Relaxed structures from a DFT study of C2H5 adsorbed on Si-terminated TaSi2(10-12)

They can include metastable forms and reference structures, such as a clean host or a free molecule. Learned potentials proposed many of the starting structures, and made any amorphous part.

A slab (C2H5Si60Ta27), relaxed in rev-vdW-DF2 with the first 45 atoms held:
94
Lattice="14.3049 0 0 -4.6427 10.6756 0 0 0 25" pbc="T T F"
Si 10.787 1.638 6
Si 6.519 2.264 6.038
Si -0.298 5.197 6
Si 9.74 5.822 6.038
Si 2.923 8.755 6
Si -1.344 9.381 6.038
Si 13.721 0.529 6.488
Si 2.636 4.087 6.488
Si 5.857 7.646 6.488
Ta 8.317 0.564 6.88
Si 4.068 1.101 6.86
Ta 11.538 4.123 6.88
Si 7.289 4.66 6.86
Ta 0.454 7.681 6.88
Si 10.509 8.218 6.86
Ta 0.257 3.004 7.31
Ta 3.478 6.563 7.31
Ta 6.698 10.121 7.31
Ta 1.67 0.107 7.74
Ta 4.891 3.665 7.74
Ta 8.112 7.224 7.74
Si 9.069 3.049 7.759
Si -2.015 6.607 7.759
Si 1.205 10.166 7.759
Si 12.182 1.921 8.132
Si 1.098 5.48 8.132
Si 4.319 9.038 8.132
Si 6.761 2.045 8.581
Si 2.493 2.671 8.62
Si 9.981 5.604 8.581
Si 5.714 6.229 8.62
Si -1.103 9.162 8.581
Si 8.935 9.788 8.62
Si 9.695 0.936 9.069
Si -1.389 4.494 9.069
Si 1.831 8.053 9.069
Si 0.042 1.508 9.442
Si 3.263 5.067 9.442
Si 6.483 8.625 9.442
Ta 4.291 0.971 9.461
Ta 7.512 4.53 9.461
Ta 10.733 8.088 9.461
Ta 10.536 3.411 9.891
Ta -0.548 6.97 9.891
Ta 2.672 10.528 9.891
Ta 11.948 0.513 10.296
Si 5.041 3.441 10.3
Ta 0.864 4.073 10.3
Si 8.281 7.023 10.308
Ta 4.091 7.63 10.3
Si -2.814 10.563 10.31
Si 8.191 2.32 10.688
Si 11.398 5.88 10.694
Si 0.316 9.441 10.694
Si 12.774 3.083 11.173
Si 1.696 6.641 11.174
Si 4.907 10.2 11.16
Si 2.701 2.463 11.27
Si 5.909 6.031 11.333
Si 9.154 9.588 11.252
Si 5.646 1.349 11.706
Si -2.207 8.488 11.714
Si 8.851 4.929 11.767
Ta 0.29 1.414 12.023
Ta 3.514 4.969 12.028
Ta 6.738 8.559 12
Si 10.405 1.934 12.199
Si -0.682 5.487 12.205
Si 2.535 9.044 12.208
Ta 6.545 3.757 12.334
Ta 3.324 0.231 12.385
Ta 9.783 7.356 12.367
Ta 7.912 0.912 12.83
Ta 11.129 4.479 12.844
Ta 0.055 8.033 12.838
Si 12.213 0.274 12.942
Si 1.113 3.827 12.942
Si 4.345 7.408 12.938
Si 4.18 2.673 13.238
Si -3.717 9.785 13.245
Si 7.409 6.333 13.298
Si 12.76 2.646 13.575
Si 8.868 3.273 13.612
Si 1.673 6.192 13.578
Si -2.217 6.876 13.609
Si 4.947 9.809 13.564
Si 1.002 10.431 13.62
C 7.075 6.09 15.177
H 6.062 5.674 15.305
H 7.781 5.313 15.519
H 6.54 8.155 15.672
H 8.268 7.795 15.854
C 7.257 7.379 15.985
H 7.1 7.191 17.058

A slab (C2H5Si60Ta27), relaxed in rev-vdW-DF2 with the first 45 atoms held:
94
Lattice="14.3049 0 0 -4.6427 10.6756 0 0 0 25" pbc="T T F"
Si 10.787 1.638 6
Si 6.519 2.264 6.038
Si -0.298 5.197 6
Si 9.74 5.822 6.038
Si 2.923 8.755 6
Si -1.344 9.381 6.038
Si 13.721 0.529 6.488
Si 2.636 4.087 6.488
Si 5.857 7.646 6.488
Ta 8.317 0.564 6.88
Si 4.068 1.101 6.86
Ta 11.538 4.123 6.88
Si 7.289 4.66 6.86
Ta 0.454 7.681 6.88
Si 10.509 8.218 6.86
Ta 0.257 3.004 7.31
Ta 3.478 6.563 7.31
Ta 6.698 10.121 7.31
Ta 1.67 0.107 7.74
Ta 4.891 3.665 7.74
Ta 8.112 7.224 7.74
Si 9.069 3.049 7.759
Si -2.015 6.607 7.759
Si 1.205 10.166 7.759
Si 12.182 1.921 8.132
Si 1.098 5.48 8.132
Si 4.319 9.038 8.132
Si 6.761 2.045 8.581
Si 2.493 2.671 8.62
Si 9.981 5.604 8.581
Si 5.714 6.229 8.62
Si -1.103 9.162 8.581
Si 8.935 9.788 8.62
Si 9.695 0.936 9.069
Si -1.389 4.494 9.069
Si 1.831 8.053 9.069
Si 0.042 1.508 9.442
Si 3.263 5.067 9.442
Si 6.483 8.625 9.442
Ta 4.291 0.971 9.461
Ta 7.512 4.53 9.461
Ta 10.733 8.088 9.461
Ta 10.536 3.411 9.891
Ta -0.548 6.97 9.891
Ta 2.672 10.528 9.891
Ta 11.947 0.512 10.303
Si 5.049 3.442 10.307
Ta 0.865 4.075 10.306
Si 8.263 6.998 10.307
Ta 4.083 7.631 10.299
Si -2.82 10.563 10.306
Si 8.175 2.327 10.697
Si 11.4 5.873 10.691
Si 0.311 9.449 10.702
Si 1.693 6.633 11.149
Si 12.778 3.075 11.18
Si 9.15 9.581 11.241
Si 4.915 10.193 11.169
Si 2.698 2.466 11.26
Si 5.923 6.018 11.258
Si 5.647 1.363 11.708
Si 8.862 4.92 11.713
Si -2.209 8.486 11.73
Ta 0.291 1.409 12.021
Ta 3.513 4.965 12.018
Ta 6.733 8.523 12.022
Si 10.396 1.91 12.207
Si -0.696 5.486 12.215
Si 2.523 9.039 12.188
Ta 3.314 0.24 12.377
Ta 6.538 3.789 12.384
Ta 9.744 7.359 12.381
Ta 7.903 0.899 12.832
Ta 11.122 4.439 12.816
Ta 0.071 8.024 12.847
Si 12.222 0.241 12.949
Si 4.344 7.388 12.935
Si 1.12 3.819 12.953
Si 4.157 2.667 13.233
Si 7.377 6.226 13.237
Si -3.754 9.806 13.246
Si 1.747 6.216 13.536
Si 12.718 2.594 13.579
Si 8.857 3.305 13.612
Si -2.304 6.798 13.582
Si 4.901 9.759 13.573
Si 0.994 10.45 13.621
H -0.384 8.117 14.927
C -1.349 7.527 15.091
H -2.003 8.31 15.508
H -0.439 5.617 15.663
C -1.02 6.433 16.117
H -1.944 5.996 16.522
H -0.435 6.845 16.954

A slab (C2H5Si60Ta27), relaxed in rev-vdW-DF2 with the first 45 atoms held:
94
Lattice="14.3049 0 0 -4.6427 10.6756 0 0 0 25" pbc="T T F"
Si 10.787 1.638 6
Si 6.519 2.264 6.038
Si -0.298 5.197 6
Si 9.74 5.822 6.038
Si 2.923 8.755 6
Si -1.344 9.381 6.038
Si 13.721 0.529 6.488
Si 2.636 4.087 6.488
Si 5.857 7.646 6.488
Ta 8.317 0.564 6.88
Si 4.068 1.101 6.86
Ta 11.538 4.123 6.88
Si 7.289 4.66 6.86
Ta 0.454 7.681 6.88
Si 10.509 8.218 6.86
Ta 0.257 3.004 7.31
Ta 3.478 6.563 7.31
Ta 6.698 10.121 7.31
Ta 1.67 0.107 7.74
Ta 4.891 3.665 7.74
Ta 8.112 7.224 7.74
Si 9.069 3.049 7.759
Si -2.015 6.607 7.759
Si 1.205 10.166 7.759
Si 12.182 1.921 8.132
Si 1.098 5.48 8.132
Si 4.319 9.038 8.132
Si 6.761 2.045 8.581
Si 2.493 2.671 8.62
Si 9.981 5.604 8.581
Si 5.714 6.229 8.62
Si -1.103 9.162 8.581
Si 8.935 9.788 8.62
Si 9.695 0.936 9.069
Si -1.389 4.494 9.069
Si 1.831 8.053 9.069
Si 0.042 1.508 9.442
Si 3.263 5.067 9.442
Si 6.483 8.625 9.442
Ta 4.291 0.971 9.461
Ta 7.512 4.53 9.461
Ta 10.733 8.088 9.461
Ta 10.536 3.411 9.891
Ta -0.548 6.97 9.891
Ta 2.672 10.528 9.891
Ta 11.947 0.513 10.299
Si 5.044 3.444 10.306
Ta 0.862 4.072 10.303
Si 8.27 7 10.307
Ta 4.086 7.634 10.306
Si -2.821 10.556 10.308
Si 8.176 2.331 10.7
Si 11.396 5.885 10.697
Si 0.316 9.432 10.692
Si 2.703 2.461 11.231
Si 12.778 3.076 11.169
Si 1.694 6.637 11.18
Si 4.914 10.192 11.151
Si 5.918 6.025 11.26
Si 9.144 9.577 11.259
Si 5.659 1.366 11.733
Si 8.868 4.922 11.709
Si -2.222 8.478 11.713
Ta 0.291 1.406 12.022
Ta 3.509 4.969 12.02
Ta 6.735 8.523 12.016
Si 10.387 1.922 12.188
Si -0.689 5.468 12.207
Si 2.521 9.05 12.215
Ta 3.307 0.243 12.384
Ta 6.537 3.797 12.374
Ta 9.759 7.348 12.383
Ta 7.938 0.908 12.848
Ta 11.124 4.457 12.833
Ta 0.036 8 12.817
Si 12.207 0.27 12.935
Si 1.137 3.8 12.948
Si 4.339 7.378 12.954
Si 4.1 2.69 13.227
Si 7.376 6.226 13.233
Si -3.704 9.785 13.238
Si 4.967 9.764 13.536
Si 12.764 2.643 13.573
Si 8.857 3.331 13.623
Si 1.633 6.153 13.579
Si -2.229 6.863 13.612
Si 0.92 10.354 13.601
H 7.534 0.903 14.946
C 6.552 0.343 15.12
H 5.503 2.19 15.641
H 2.261 10.094 15.608
C 5.764 1.224 16.096
H 4.826 0.735 16.396
H 6.358 1.425 17.001

A slab (C2H5Si60Ta27), relaxed in rev-vdW-DF2 with the first 45 atoms held:
94
Lattice="14.3049 0 0 -4.6427 10.6756 0 0 0 25" pbc="T T F"
Si 10.787 1.638 6
Si 6.519 2.264 6.038
Si -0.298 5.197 6
Si 9.74 5.822 6.038
Si 2.923 8.755 6
Si -1.344 9.381 6.038
Si 13.721 0.529 6.488
Si 2.636 4.087 6.488
Si 5.857 7.646 6.488
Ta 8.317 0.564 6.88
Si 4.068 1.101 6.86
Ta 11.538 4.123 6.88
Si 7.289 4.66 6.86
Ta 0.454 7.681 6.88
Si 10.509 8.218 6.86
Ta 0.257 3.004 7.31
Ta 3.478 6.563 7.31
Ta 6.698 10.121 7.31
Ta 1.67 0.107 7.74
Ta 4.891 3.665 7.74
Ta 8.112 7.224 7.74
Si 9.069 3.049 7.759
Si -2.015 6.607 7.759
Si 1.205 10.166 7.759
Si 12.182 1.921 8.132
Si 1.098 5.48 8.132
Si 4.319 9.038 8.132
Si 6.761 2.045 8.581
Si 2.493 2.671 8.62
Si 9.981 5.604 8.581
Si 5.714 6.229 8.62
Si -1.103 9.162 8.581
Si 8.935 9.788 8.62
Si 9.695 0.936 9.069
Si -1.389 4.494 9.069
Si 1.831 8.053 9.069
Si 0.042 1.508 9.442
Si 3.263 5.067 9.442
Si 6.483 8.625 9.442
Ta 4.291 0.971 9.461
Ta 7.512 4.53 9.461
Ta 10.733 8.088 9.461
Ta 10.536 3.411 9.891
Ta -0.548 6.97 9.891
Ta 2.672 10.528 9.891
Ta 11.948 0.513 10.297
Si 5.041 3.44 10.301
Ta 0.863 4.073 10.3
Si 8.281 7.024 10.307
Ta 4.09 7.63 10.299
Si -2.814 10.563 10.31
Si 8.19 2.321 10.688
Si 11.398 5.881 10.694
Si 0.315 9.441 10.694
Si 12.773 3.083 11.174
Si 1.696 6.641 11.173
Si 4.907 10.2 11.162
Si 2.7 2.461 11.266
Si 5.907 6.03 11.331
Si 9.155 9.588 11.251
Si 5.646 1.348 11.706
Si -2.208 8.487 11.714
Si 8.852 4.928 11.763
Ta 0.29 1.414 12.022
Ta 3.513 4.968 12.028
Ta 6.74 8.558 12
Si 10.402 1.935 12.203
Si -0.681 5.487 12.205
Si 2.535 9.045 12.208
Ta 6.545 3.757 12.337
Ta 3.323 0.23 12.384
Ta 9.781 7.357 12.363
Ta 7.912 0.913 12.831
Ta 11.129 4.478 12.843
Ta 0.054 8.033 12.838
Si 12.212 0.275 12.942
Si 1.114 3.826 12.942
Si 4.348 7.409 12.937
Si 4.174 2.668 13.232
Si -3.718 9.785 13.244
Si 7.399 6.324 13.303
Si 12.76 2.645 13.575
Si 8.864 3.283 13.616
Si 1.675 6.194 13.577
Si -2.218 6.875 13.608
Si 4.945 9.807 13.568
Si 1.002 10.432 13.62
C 7.186 6.213 15.213
H 5.07 5.703 15.441
H 6.157 4.304 15.503
H 8.17 5.847 15.559
H 7.107 7.26 15.554
C 6.056 5.363 15.791
H 6.059 5.411 16.891

A slab (C2H5Si60Ta27), relaxed in rev-vdW-DF2 with the first 45 atoms held:
94
Lattice="14.3049 0 0 -4.6427 10.6756 0 0 0 25" pbc="T T F"
Si 10.787 1.638 6
Si 6.519 2.264 6.038
Si -0.298 5.197 6
Si 9.74 5.822 6.038
Si 2.923 8.755 6
Si -1.344 9.381 6.038
Si 13.721 0.529 6.488
Si 2.636 4.087 6.488
Si 5.857 7.646 6.488
Ta 8.317 0.564 6.88
Si 4.068 1.101 6.86
Ta 11.538 4.123 6.88
Si 7.289 4.66 6.86
Ta 0.454 7.681 6.88
Si 10.509 8.218 6.86
Ta 0.257 3.004 7.31
Ta 3.478 6.563 7.31
Ta 6.698 10.121 7.31
Ta 1.67 0.107 7.74
Ta 4.891 3.665 7.74
Ta 8.112 7.224 7.74
Si 9.069 3.049 7.759
Si -2.015 6.607 7.759
Si 1.205 10.166 7.759
Si 12.182 1.921 8.132
Si 1.098 5.48 8.132
Si 4.319 9.038 8.132
Si 6.761 2.045 8.581
Si 2.493 2.671 8.62
Si 9.981 5.604 8.581
Si 5.714 6.229 8.62
Si -1.103 9.162 8.581
Si 8.935 9.788 8.62
Si 9.695 0.936 9.069
Si -1.389 4.494 9.069
Si 1.831 8.053 9.069
Si 0.042 1.508 9.442
Si 3.263 5.067 9.442
Si 6.483 8.625 9.442
Ta 4.291 0.971 9.461
Ta 7.512 4.53 9.461
Ta 10.733 8.088 9.461
Ta 10.536 3.411 9.891
Ta -0.548 6.97 9.891
Ta 2.672 10.528 9.891
Ta 11.947 0.516 10.302
Si 5.042 3.44 10.31
Ta 0.864 4.073 10.3
Si 8.268 7.001 10.309
Ta 4.088 7.64 10.321
Si -2.822 10.556 10.311
Si 8.182 2.329 10.693
Si 11.398 5.885 10.697
Si 0.308 9.443 10.696
Si 12.777 3.084 11.17
Si 5.936 6.008 11.232
Si 1.694 6.64 11.179
Si 4.933 10.246 11.168
Si 2.697 2.455 11.253
Si 9.145 9.574 11.255
Si 5.644 1.361 11.711
Si 8.875 4.925 11.699
Si -2.215 8.477 11.715
Ta 0.281 1.406 12.023
Ta 3.502 4.954 12.028
Ta 6.731 8.523 12.021
Si 10.403 1.928 12.217
Si -0.685 5.485 12.204
Si 2.534 9.036 12.216
Ta 3.315 0.232 12.383
Ta 6.543 3.789 12.379
Ta 9.764 7.348 12.385
Ta 11.134 4.475 12.844
Ta 0.048 8.027 12.843
Si 12.219 0.259 12.938
Ta 7.896 0.929 12.852
Si 1.119 3.806 12.941
Si 4.371 7.276 12.955
Si 4.144 2.66 13.238
Si 7.368 6.224 13.235
Si -3.716 9.781 13.24
Si 4.791 9.544 13.472
Si 12.774 2.652 13.572
Si 8.854 3.352 13.606
Si 1.627 6.159 13.577
Si -2.223 6.873 13.62
Si 0.966 10.437 13.602
H 8.436 0.751 14.958
C 4.438 10.493 15.094
H 10.033 0.243 15.449
H 2.822 9.167 15.746
C 3.742 9.619 16.145
H 4.405 8.802 16.464
H 3.474 10.213 17.031
